Relaxed structures from a DFT study of an adlayer of dmbd on Ru/Si-terminated CsCl-type RuSi(110)

They can include metastable forms and reference structures, such as a clean host or a free molecule. Learned potentials proposed many of the starting structures, and made any amorphous part.

A slab (C30H50Ru56Si56), relaxed in rev-vdW-DF2 with the first 56 atoms held:
192
Lattice="14.3579 0 0 -4.786 11.8446 0 0 0 25" pbc="T T F"
Si 3.59 0 6
Si 10.768 0 6
Ru 1.196 0.846 6
Ru 8.375 0.846 6
Si 5.982 1.692 6
Si 13.161 1.692 6
Ru 3.59 2.538 6
Ru 10.768 2.538 6
Si 1.196 3.384 6
Si 8.375 3.384 6
Ru -1.196 4.23 6
Ru 5.982 4.23 6
Si 3.59 5.076 6
Si 10.768 5.076 6
Ru 1.196 5.922 6
Ru 8.375 5.922 6
Si -1.196 6.768 6
Si 5.982 6.768 6
Ru 3.59 7.614 6
Ru 10.768 7.614 6
Si 1.197 8.46 6
Si 8.375 8.46 6
Ru -1.196 9.306 6
Ru 5.982 9.306 6
Si -3.59 10.152 6
Si 3.59 10.152 6
Ru 1.197 10.999 6
Ru 8.375 10.999 6
Si 0 0 8.072
Si 7.179 0 8.072
Ru 4.786 0.846 8.072
Ru 11.965 0.846 8.072
Si 2.393 1.692 8.072
Si 9.572 1.692 8.072
Ru 0 2.538 8.072
Ru 7.179 2.538 8.072
Si 4.786 3.384 8.072
Si 11.965 3.384 8.072
Ru 2.393 4.23 8.072
Ru 9.572 4.23 8.072
Si 0 5.076 8.072
Si 7.179 5.076 8.072
Ru -2.393 5.922 8.072
Ru 4.786 5.922 8.072
Si 2.393 6.768 8.072
Si 9.572 6.768 8.072
Ru 0 7.614 8.072
Ru 7.179 7.614 8.072
Si -2.393 8.46 8.072
Si 4.786 8.46 8.072
Ru 2.393 9.306 8.072
Ru 9.572 9.306 8.072
Si 0 10.152 8.072
Si 7.179 10.152 8.072
Ru -2.393 10.999 8.072
Ru 4.786 10.999 8.072
Ru 5.946 9.288 10.036
Ru 8.397 0.838 10.06
Ru 1.222 0.867 10.1
Si 5.998 1.709 10.132
Ru 3.626 2.554 10.111
Ru 5.991 4.272 10.1
Ru 8.405 5.908 10.108
Ru 1.151 5.983 10.139
Ru 10.831 7.558 10.125
Ru -1.209 9.323 10.148
Ru 1.23 10.956 10.132
Ru 8.384 11.057 10.053
Si 3.592 0.017 10.213
Ru 10.766 2.556 10.15
Si 1.189 3.387 10.167
Si 8.378 3.413 10.162
Ru -1.185 4.225 10.169
Si 3.587 5.068 10.197
Si 5.978 6.774 10.188
Ru 3.586 7.608 10.161
Si 8.326 8.496 10.154
Si 3.601 10.138 10.176
Si -3.596 10.156 10.176
Si 6.003 11.791 10.204
Si 13.151 1.678 10.251
Si 10.787 5.071 10.251
Si -1.188 6.772 10.289
Si 1.2 8.472 10.273
Ru 4.897 0.839 12.113
Si 9.537 1.722 12.143
Ru 7.226 2.518 12.062
Ru 2.327 4.209 12.092
Si 9.525 6.822 12.118
Ru 7.138 7.662 12.101
Ru 9.536 9.284 12.057
Si -0.081 10.216 12.149
Ru 4.772 10.972 12.104
Si 2.387 1.677 12.155
Si 11.983 3.294 12.185
Si 7.16 5.103 12.203
Si 2.419 6.738 12.162
Si -2.438 8.457 12.223
Ru -2.492 11.043 12.242
Si 2.464 11.834 12.152
Si 9.439 11.773 12.187
Ru 11.816 0.737 12.278
Ru 0.03 2.448 12.251
Si 4.767 3.381 12.33
Ru 9.544 4.316 12.309
Si 0.006 5.07 12.278
Ru 4.76 5.816 12.26
Ru 0.01 7.706 12.337
Si 4.818 8.475 12.257
Ru 11.984 5.868 12.361
Ru 2.434 9.291 12.357
Si 7.371 10.119 12.961
H 5.042 1.375 14.098
C 4.818 2.488 14.097
C 1.979 10.31 14.319
C 10.971 0.512 14.441
H 3.759 2.55 14.392
C 9.85 3.725 14.425
H 3.537 4.747 14.396
C 4.52 5.249 14.444
H 0.957 10.685 14.401
H 5.475 11.501 14.362
H -0.446 1.128 14.55
C 0.233 1.982 14.469
C 9.773 5.139 14.466
C -2.072 5.363 14.51
C 11.01 5.979 14.518
C -0.179 8.329 14.523
H -4.14 11.099 14.51
C -3.054 11.25 14.461
H 10.348 1.388 14.635
H 10.805 3.233 14.595
C 2.276 8.941 14.577
H -0.476 9.377 14.61
H 12.377 4.289 14.678
H 8.242 6.703 14.695
H 10.012 7.919 14.739
C 1.171 7.964 14.674
H 2.715 11.034 14.682
H -0.275 2.891 14.814
H 8.99 3.172 14.809
H -2.574 10.331 14.827
H -1.242 5.918 14.942
H 4.371 6.245 14.863
C 7.295 9.805 14.891
H 7.699 5.036 14.953
H 2.393 6.186 14.977
H -0.893 7.646 14.97
C 5.687 3.164 15.104
C 8.539 5.723 15.101
H 4.12 7.833 15.081
H -2.628 7.948 15.117
H 7.888 8.899 15.084
H 6.237 9.531 15.061
C 2.173 0.586 15.212
H 7.192 1.636 15.226
C 1.49 1.786 15.196
H 0.66 5.935 15.23
C 10.83 7.33 15.182
C 5.443 4.49 15.314
C 1.477 6.656 15.346
H 4.185 9.581 15.315
H 1.798 3.898 15.358
C 3.532 8.701 15.391
C 11.934 0.311 15.546
H -0.599 11.703 15.488
C 7.717 10.937 15.76
C 6.627 2.304 15.903
H 12.203 2.429 15.92
C 1.916 2.999 15.987
C 3.385 0.343 16.073
H 8.708 5.845 16.186
H 6.206 6.258 16.315
H 10.598 7.182 16.252
H 2.949 2.981 16.358
H 1.621 6.84 16.427
H 3.8 1.245 16.535
C 12.12 1.483 16.475
H 7.357 2.887 16.481
H 3.273 8.572 16.458
H 9.449 9.894 16.496
H 6.089 1.647 16.609
C 5.876 5.234 16.553
C 8.709 10.631 16.849
H 1.25 3.141 16.858
H -1.658 11.484 16.885
H 13.009 1.393 17.112
H 11.24 1.582 17.137
H 6.671 4.732 17.119
H 5.005 5.334 17.225
H 9.262 11.515 17.194
H 8.212 10.18 17.728

A slab (C30H50Ru56Si56), relaxed in rev-vdW-DF2 with the first 56 atoms held:
192
Lattice="14.3579 0 0 -4.786 11.8446 0 0 0 25" pbc="T T F"
Si 3.59 0 6
Si 10.768 0 6
Ru 1.196 0.846 6
Ru 8.375 0.846 6
Si 5.982 1.692 6
Si 13.161 1.692 6
Ru 3.59 2.538 6
Ru 10.768 2.538 6
Si 1.196 3.384 6
Si 8.375 3.384 6
Ru -1.196 4.23 6
Ru 5.982 4.23 6
Si 3.59 5.076 6
Si 10.768 5.076 6
Ru 1.196 5.922 6
Ru 8.375 5.922 6
Si -1.196 6.768 6
Si 5.982 6.768 6
Ru 3.59 7.614 6
Ru 10.768 7.614 6
Si 1.197 8.46 6
Si 8.375 8.46 6
Ru -1.196 9.306 6
Ru 5.982 9.306 6
Si -3.59 10.152 6
Si 3.59 10.152 6
Ru 1.197 10.999 6
Ru 8.375 10.999 6
Si 0 0 8.072
Si 7.179 0 8.072
Ru 4.786 0.846 8.072
Ru 11.965 0.846 8.072
Si 2.393 1.692 8.072
Si 9.572 1.692 8.072
Ru 0 2.538 8.072
Ru 7.179 2.538 8.072
Si 4.786 3.384 8.072
Si 11.965 3.384 8.072
Ru 2.393 4.23 8.072
Ru 9.572 4.23 8.072
Si 0 5.076 8.072
Si 7.179 5.076 8.072
Ru -2.393 5.922 8.072
Ru 4.786 5.922 8.072
Si 2.393 6.768 8.072
Si 9.572 6.768 8.072
Ru 0 7.614 8.072
Ru 7.179 7.614 8.072
Si -2.393 8.46 8.072
Si 4.786 8.46 8.072
Ru 2.393 9.306 8.072
Ru 9.572 9.306 8.072
Si 0 10.152 8.072
Si 7.179 10.152 8.072
Ru -2.393 10.999 8.072
Ru 4.786 10.999 8.072
Ru 8.351 0.821 10.046
Ru 1.205 0.856 10.061
Ru 3.612 2.539 10.064
Ru 10.813 2.55 10.082
Si 1.201 3.38 10.148
Ru -1.23 4.293 10.136
Ru 5.961 4.288 10.096
Ru 8.381 5.917 10.139
Ru 1.162 5.969 10.117
Ru 3.581 7.582 10.07
Ru 10.752 7.609 10.139
Ru -1.174 9.244 10.142
Ru 6.032 9.292 10.076
Ru 1.17 10.981 10.083
Ru 8.378 11.014 10.098
Si 3.6 0.013 10.163
Si 10.735 0.033 10.246
Si 5.979 1.686 10.167
Si 13.158 1.696 10.194
Si 8.403 3.322 10.239
Si 3.591 5.072 10.18
Si 8.371 8.449 10.23
Si 1.204 8.463 10.215
Si 3.612 10.136 10.175
Si -3.589 10.167 10.186
Si 10.748 5.054 10.278
Si -1.215 6.77 10.262
Si 5.954 6.803 10.27
Ru 4.778 0.84 12.123
Ru 7.109 2.512 12.103
Ru 0.022 2.558 12.092
Ru 2.394 4.196 12.08
Si 0.038 5.038 12.145
Si 7.126 5.051 12.146
Ru 2.436 9.333 12.116
Ru -2.359 11.034 12.094
Ru 4.758 10.975 12.139
Si 0.038 0.027 12.184
Ru 12.047 0.814 12.242
Si 11.883 3.322 12.232
Ru 4.718 5.949 12.238
Si 9.523 6.713 12.219
Si 2.402 6.807 12.184
Si -2.43 8.516 12.157
Ru 9.553 9.38 12.206
Si 7.101 10.12 12.165
Si 0.058 10.177 12.232
Si 7.203 0.03 12.28
Si 2.413 1.707 12.282
Si 4.784 3.375 12.284
Ru 9.505 4.098 12.284
Ru 11.92 5.98 12.334
Ru 7.163 7.592 12.271
Ru 0.003 7.552 12.353
Si 4.774 8.473 12.732
Si 9.589 1.588 12.971
H 7.853 3.546 14.388
C 4.428 6.252 14.438
C 11.467 6.565 14.442
C 9.285 9.808 14.412
C 12.587 0.527 14.508
C 8.761 4.173 14.492
C -1.638 5.909 14.505
C 7.045 7.448 14.547
C -0.353 8.111 14.505
H 8.204 9.773 14.492
H 8.431 5.206 14.646
C -0.364 6.697 14.554
H -2.959 7.641 14.612
H -1.277 8.68 14.621
H 0.511 2.289 14.702
H -0.789 3.913 14.657
H 3.46 5.833 14.722
H 6.953 6.368 14.688
H -2.353 10.997 14.699
H 7.149 11.516 14.683
H 1.04 5.019 14.807
H 5.219 5.582 14.804
H 10.597 6.009 14.783
H 9.728 8.886 14.81
H 8.153 1.426 14.91
C 9.262 1.385 14.896
H 12.119 1.451 14.863
C 4.601 7.647 14.924
H 8 7.804 14.937
H 2.546 8.292 14.91
H 0.52 8.624 14.913
C 13.949 0.368 15.026
H 11.825 4 14.981
C 9.858 11.008 14.998
H 3.496 1.32 15.083
C -1.577 4.527 15.107
C 5.894 8.164 15.076
H 9.549 0.357 15.168
C 0.792 6.002 15.236
H 1.686 6.623 15.198
H 5.651 10.305 15.28
H 0.048 11.26 15.292
C 0.236 1.62 15.549
C -3.093 10.864 15.519
C 3.427 8.342 15.566
H 1.778 11.556 15.579
C 9.546 3.711 15.652
H 3.613 9.409 15.741
C 4.154 1.868 15.758
C 9.822 2.386 15.835
C 6.078 9.448 15.834
H -2.938 9.849 15.92
H 3.887 2.904 15.979
H 7.133 9.658 16.042
C 0.768 11.68 16.008
H 1.159 1.445 16.112
H -0.462 2.183 16.186
H 5.958 3.901 16.161
H -1.361 4.597 16.189
C 5.247 1.286 16.284
H 0.537 5.846 16.3
H -2.83 11.58 16.305
H 3.166 7.867 16.53
H 9.417 5.687 16.552
C 9.847 4.698 16.762
H 5.549 9.405 16.8
H 10.933 0.873 16.915
H 0.734 11.076 16.93
C 6.412 3.346 16.984
H 10.922 4.831 16.959
C 10.56 1.898 17.054
C 6.18 2.034 17.159
H 11.419 2.539 17.312
H 7.077 3.898 17.649
H 9.403 4.347 17.71
H 7.553 0.495 17.816
H 9.899 1.888 17.941
C 6.883 1.259 18.244
H 6.164 0.726 18.888
H 7.486 1.925 18.875

A slab (C30H50Ru56Si56), relaxed in rev-vdW-DF2 with the first 56 atoms held:
192
Lattice="14.3579 0 0 -4.786 11.8446 0 0 0 25" pbc="T T F"
Si 3.59 0 6
Si 10.768 0 6
Ru 1.196 0.846 6
Ru 8.375 0.846 6
Si 5.982 1.692 6
Si 13.161 1.692 6
Ru 3.59 2.538 6
Ru 10.768 2.538 6
Si 1.196 3.384 6
Si 8.375 3.384 6
Ru -1.196 4.23 6
Ru 5.982 4.23 6
Si 3.59 5.076 6
Si 10.768 5.076 6
Ru 1.196 5.922 6
Ru 8.375 5.922 6
Si -1.196 6.768 6
Si 5.982 6.768 6
Ru 3.59 7.614 6
Ru 10.768 7.614 6
Si 1.197 8.46 6
Si 8.375 8.46 6
Ru -1.196 9.306 6
Ru 5.982 9.306 6
Si -3.59 10.152 6
Si 3.59 10.152 6
Ru 1.197 10.999 6
Ru 8.375 10.999 6
Si 0 0 8.072
Si 7.179 0 8.072
Ru 4.786 0.846 8.072
Ru 11.965 0.846 8.072
Si 2.393 1.692 8.072
Si 9.572 1.692 8.072
Ru 0 2.538 8.072
Ru 7.179 2.538 8.072
Si 4.786 3.384 8.072
Si 11.965 3.384 8.072
Ru 2.393 4.23 8.072
Ru 9.572 4.23 8.072
Si 0 5.076 8.072
Si 7.179 5.076 8.072
Ru -2.393 5.922 8.072
Ru 4.786 5.922 8.072
Si 2.393 6.768 8.072
Si 9.572 6.768 8.072
Ru 0 7.614 8.072
Ru 7.179 7.614 8.072
Si -2.393 8.46 8.072
Si 4.786 8.46 8.072
Ru 2.393 9.306 8.072
Ru 9.572 9.306 8.072
Si 0 10.152 8.072
Si 7.179 10.152 8.072
Ru -2.393 10.999 8.072
Ru 4.786 10.999 8.072
Ru 3.608 2.494 10.046
Ru 6.034 4.263 10.041
Ru 8.343 10.966 10.016
Ru 1.236 0.814 10.067
Ru 8.368 0.81 10.111
Ru 10.737 2.542 10.111
Si 1.222 3.374 10.118
Ru -1.262 4.291 10.111
Ru 1.148 5.954 10.103
Ru 3.546 7.634 10.122
Ru 10.791 7.613 10.128
Ru 5.948 9.289 10.116
Si 10.785 0 10.166
Si 13.205 1.643 10.154
Si 5.977 1.74 10.201
Si 8.371 3.378 10.203
Si 3.636 5.022 10.164
Ru 8.404 5.932 10.177
Si 5.992 6.763 10.202
Si 8.361 8.474 10.193
Ru -1.187 9.294 10.163
Si -3.614 10.188 10.216
Ru 1.195 10.986 10.166
Si 3.585 0.014 10.278
Si 10.748 5.081 10.271
Si -1.213 6.763 10.265
Si 1.179 8.459 10.25
Si 3.571 10.143 10.257
Ru 0.03 2.595 12.045
Ru 12.057 0.804 12.075
Ru 7.127 2.583 12.124
Si 12.023 3.332 12.094
Ru 2.407 4.194 12.057
Ru 4.796 5.873 12.105
Si 2.417 6.671 12.123
Ru 9.52 9.381 12.105
Si 2.392 1.694 12.237
Si 9.543 1.653 12.177
Si 0.03 5.051 12.22
Si 7.159 5.068 12.238
Si 9.53 6.901 12.194
Si -2.403 8.437 12.202
Si 4.773 8.421 12.153
Si -0.045 10.205 12.182
Si 7.201 10.174 12.215
Ru 4.847 11.034 12.214
Si 2.406 11.843 12.227
Ru 4.845 0.933 12.255
Ru 9.6 4.106 12.321
Ru 11.854 5.941 12.334
Ru 0.036 7.565 12.341
Ru 7.159 7.684 12.255
Ru 2.377 9.262 12.336
Ru -2.471 10.942 12.283
Si 0.149 0.239 12.834
Si 4.642 3.393 12.919
C 9.987 3.167 14.328
H 4.566 9.764 14.434
C 5.112 10.703 14.434
C 4.883 0.943 14.496
H 11.007 2.804 14.471
H 12.423 4.166 14.518
C 9.671 4.545 14.525
C 12.107 5.212 14.486
C 0.925 7.439 14.52
C -0.346 8.062 14.459
C 6.794 8.258 14.544
C 2.014 9.715 14.502
H -3.861 10.049 14.459
C -2.842 10.475 14.513
C 10.749 5.541 14.641
H 5.739 7.992 14.579
C 2.138 8.312 14.582
H -0.411 9.132 14.644
H 1.035 10.168 14.641
C -0.12 0.529 14.74
H 3.813 1.112 14.668
H 9.235 2.454 14.684
H 0.295 11.73 14.67
H 13.561 1.391 14.841
C 4.301 3.646 14.834
H 1.976 5.542 14.836
H 3.803 6.885 14.758
H -2.177 9.645 14.757
H 4.468 11.519 14.781
H 0.23 5.414 14.939
H 9.505 7.306 14.874
H 7.379 7.416 14.92
H -1.202 7.523 14.854
H 2.817 10.315 14.921
H 3.295 3.195 14.95
H 7.662 4 15.042
H 4.189 4.724 15.032
H 7.889 5.752 14.954
H -1.55 5.874 14.983
H 8.873 11.473 15.002
C 8.372 4.814 15.245
C 1.072 6.074 15.164
H 7.521 0.632 15.325
C 10.386 6.831 15.322
H 11.206 7.559 15.295
C 3.325 7.716 15.305
C 7.104 9.485 15.301
C 6.322 10.62 15.251
C 5.704 1.75 15.428
H 11.324 0.902 15.482
H 4.08 8.477 15.528
C -2.747 11.542 15.531
C 1.082 0.666 15.596
C 5.33 3.03 15.71
H 9.226 9.223 15.677
H 0.849 2.765 15.961
C 6.848 1.044 16.099
C 6.529 11.841 16.113
C 8.286 9.366 16.232
H -0.834 10.789 16.237
H 8.548 4.848 16.337
H 1.126 6.191 16.262
H 2.992 7.314 16.276
H 10.139 6.623 16.379
C 1.113 1.85 16.521
H 6.02 4.897 16.559
C -1.69 11.376 16.598
H 12.233 0.001 16.708
H 6.51 0.185 16.706
H 7.448 1.701 16.742
H 10.461 0.109 16.804
C 5.799 3.862 16.868
H 8.168 8.482 16.881
H 8.427 10.237 16.883
H 3.486 0.483 16.987
H 2.095 2.01 16.988
H 0.366 1.755 17.33
H 6.678 3.458 17.385
H -2.118 10.821 17.453
H 4.983 3.934 17.611

A slab (C42H70Ru56Si56), relaxed in rev-vdW-DF2 with the first 56 atoms held:
224
Lattice="14.3579 0 0 -4.786 11.8446 0 0 0 25" pbc="T T F"
Si 3.59 0 6
Si 10.768 0 6
Ru 1.196 0.846 6
Ru 8.375 0.846 6
Si 5.982 1.692 6
Si 13.161 1.692 6
Ru 3.59 2.538 6
Ru 10.768 2.538 6
Si 1.196 3.384 6
Si 8.375 3.384 6
Ru -1.196 4.23 6
Ru 5.982 4.23 6
Si 3.59 5.076 6
Si 10.768 5.076 6
Ru 1.196 5.922 6
Ru 8.375 5.922 6
Si -1.196 6.768 6
Si 5.982 6.768 6
Ru 3.59 7.614 6
Ru 10.768 7.614 6
Si 1.197 8.46 6
Si 8.375 8.46 6
Ru -1.196 9.306 6
Ru 5.982 9.306 6
Si -3.59 10.152 6
Si 3.59 10.152 6
Ru 1.197 10.999 6
Ru 8.375 10.999 6
Si 0 0 8.072
Si 7.179 0 8.072
Ru 4.786 0.846 8.072
Ru 11.965 0.846 8.072
Si 2.393 1.692 8.072
Si 9.572 1.692 8.072
Ru 0 2.538 8.072
Ru 7.179 2.538 8.072
Si 4.786 3.384 8.072
Si 11.965 3.384 8.072
Ru 2.393 4.23 8.072
Ru 9.572 4.23 8.072
Si 0 5.076 8.072
Si 7.179 5.076 8.072
Ru -2.393 5.922 8.072
Ru 4.786 5.922 8.072
Si 2.393 6.768 8.072
Si 9.572 6.768 8.072
Ru 0 7.614 8.072
Ru 7.179 7.614 8.072
Si -2.393 8.46 8.072
Si 4.786 8.46 8.072
Ru 2.393 9.306 8.072
Ru 9.572 9.306 8.072
Si 0 10.152 8.072
Si 7.179 10.152 8.072
Ru -2.393 10.999 8.072
Ru 4.786 10.999 8.072
Ru 1.192 0.863 10.13
Ru 8.372 0.855 10.14
Ru 3.609 2.515 10.104
Ru 10.781 2.515 10.125
Ru -1.224 4.256 10.119
Ru 5.977 4.258 10.114
Ru 1.213 5.898 10.112
Ru 8.392 5.9 10.109
Ru 3.577 7.621 10.106
Ru 10.753 7.651 10.111
Ru -1.182 9.289 10.123
Ru 5.993 9.296 10.126
Ru 1.21 10.984 10.105
Ru 8.367 11.008 10.121
Si 10.772 -0.001 10.241
Si 5.985 1.685 10.211
Si 13.157 1.698 10.243
Si 1.216 3.385 10.216
Si 8.379 3.38 10.246
Si 3.592 5.072 10.225
Si 10.761 5.066 10.206
Si -1.197 6.772 10.23
Si 5.993 6.775 10.211
Si 1.195 8.442 10.215
Si 8.374 8.463 10.234
Si -3.591 10.163 10.216
Si 3.599 10.159 10.228
Si -1.195 11.841 10.236
Si 0.058 0.022 12.205
Ru 4.813 0.795 12.22
Si 9.616 1.648 12.225
Si 2.395 1.672 12.216
Ru -0.023 2.637 12.231
Ru 7.141 2.613 12.24
Si 4.795 3.344 12.174
Si 11.949 3.395 12.217
Ru 2.488 4.181 12.235
Ru 9.588 4.164 12.244
Si 0.055 5.074 12.157
Si 7.171 5.084 12.206
Ru 4.738 5.986 12.221
Ru 11.894 6.005 12.215
Si 9.549 6.712 12.157
Si 2.384 6.752 12.208
Ru 0.006 7.531 12.249
Ru 7.235 7.578 12.237
Si -2.401 8.48 12.182
Si 4.83 8.457 12.176
Ru 2.379 9.315 12.222
Ru 9.51 9.36 12.235
Si 0.018 10.104 12.174
Si 7.179 10.172 12.223
Ru -2.376 10.983 12.241
Si 2.395 11.842 12.198
Ru 12.024 0.869 12.28
Ru 4.787 10.961 12.251
H 0.514 10.939 14.325
C 5.178 0.181 14.394
H 4.214 3.373 14.37
C 3.141 3.64 14.391
H -2.057 5.225 14.431
H -0.036 5.711 14.395
C 4.713 6.098 14.445
C 11.695 6.151 14.436
H 8.832 6.901 14.428
H 10.019 8.707 14.356
H 4.963 9.105 14.42
H -1.043 9.896 14.427
C 5.026 10.203 14.37
C -1.96 10.502 14.428
H 13.408 0.345 14.509
H 7.67 1.818 14.494
H 0.622 1.948 14.545
H 9.741 2.481 14.458
C 7.036 2.722 14.491
C 0.068 2.896 14.455
C 9.811 3.578 14.472
H 5.438 5.266 14.481
C 0.169 6.79 14.458
C 7.757 7.143 14.456
H 2.986 8.3 14.501
C 2.326 9.181 14.468
C 9.346 9.585 14.473
C 12.404 0.787 14.555
H 2.622 2.707 14.644
H 0.756 3.727 14.598
H 10.656 5.912 14.649
H 6.154 0.579 14.675
H 6.003 2.458 14.703
H 10.843 3.823 14.738
H 7.232 6.219 14.715
H 5.239 7.026 14.664
H 1.311 8.865 14.696
H -2.771 9.839 14.721
H 6.044 10.46 14.675
H 9.92 10.476 14.709
H 1.216 6.892 14.762
H 11.72 0.007 14.885
C 4.013 10.819 15.215
C -2.123 7.134 15.346
C -1.822 11.634 15.344
C 4.143 0.495 15.381
C -1.034 2.939 15.408
C 7.532 3.716 15.427
C 8.849 4.119 15.438
C 2.93 4.676 15.419
C 3.636 5.852 15.406
C -0.771 7.417 15.388
C 7.53 8.203 15.435
C 8.306 9.345 15.444
C 2.777 10.243 15.366
H 9.955 0.734 15.452
C 12.424 1.911 15.517
H 0.911 0.339 15.72
C 9.203 0.17 16.009
H -0.52 4.934 16.101
H 8.374 0.857 16.232
H 10.274 7.581 16.175
C 1.829 0.094 16.281
H 5.552 4.081 16.258
H 3.862 7.81 16.335
H 4.028 2.444 16.395
C -1.058 4.044 16.44
C -3.022 7.694 16.421
H 0.869 10.558 16.384
C 4.457 1.439 16.516
C 6.61 4.141 16.544
H 6.087 7.011 16.521
H 8.724 11.218 16.472
H 5.542 1.562 16.621
H 1.621 3.366 16.558
C 9.336 4.953 16.598
H 10.418 5.111 16.56
C 3.47 6.812 16.56
C 6.598 7.972 16.595
C -0.257 8.186 16.574
H 0.833 8.252 16.579
H -2.829 8.759 16.618
H -0.668 9.207 16.641
C 8.206 10.269 16.632
C 1.946 10.602 16.569
H 10.639 2.342 16.743
C 2.139 4.326 16.657
H 12.278 4.349 16.701
H 8.85 5.941 16.655
H 5.832 8.761 16.694
C 11.619 1.839 16.796
H 2.032 0.951 16.936
H 1.398 5.092 16.927
H 6.813 5.161 16.895
H 2.419 6.919 16.862
H 7.163 10.492 16.904
H -3.206 11.07 16.916
H 2.179 11.597 16.967
H 4.861 11.723 16.977
H 11.443 0.799 17.083
H 6.743 3.478 17.421
H -0.575 3.718 17.38
H -2.852 7.165 17.379
H 2.163 9.883 17.382
H 4.079 1.042 17.471
H 2.824 4.248 17.524
H 4.01 6.443 17.455
H -0.563 7.673 17.506
H 7.165 7.978 17.544
H 8.66 9.788 17.52
H 12.171 2.307 17.622
H 9.111 4.442 17.551
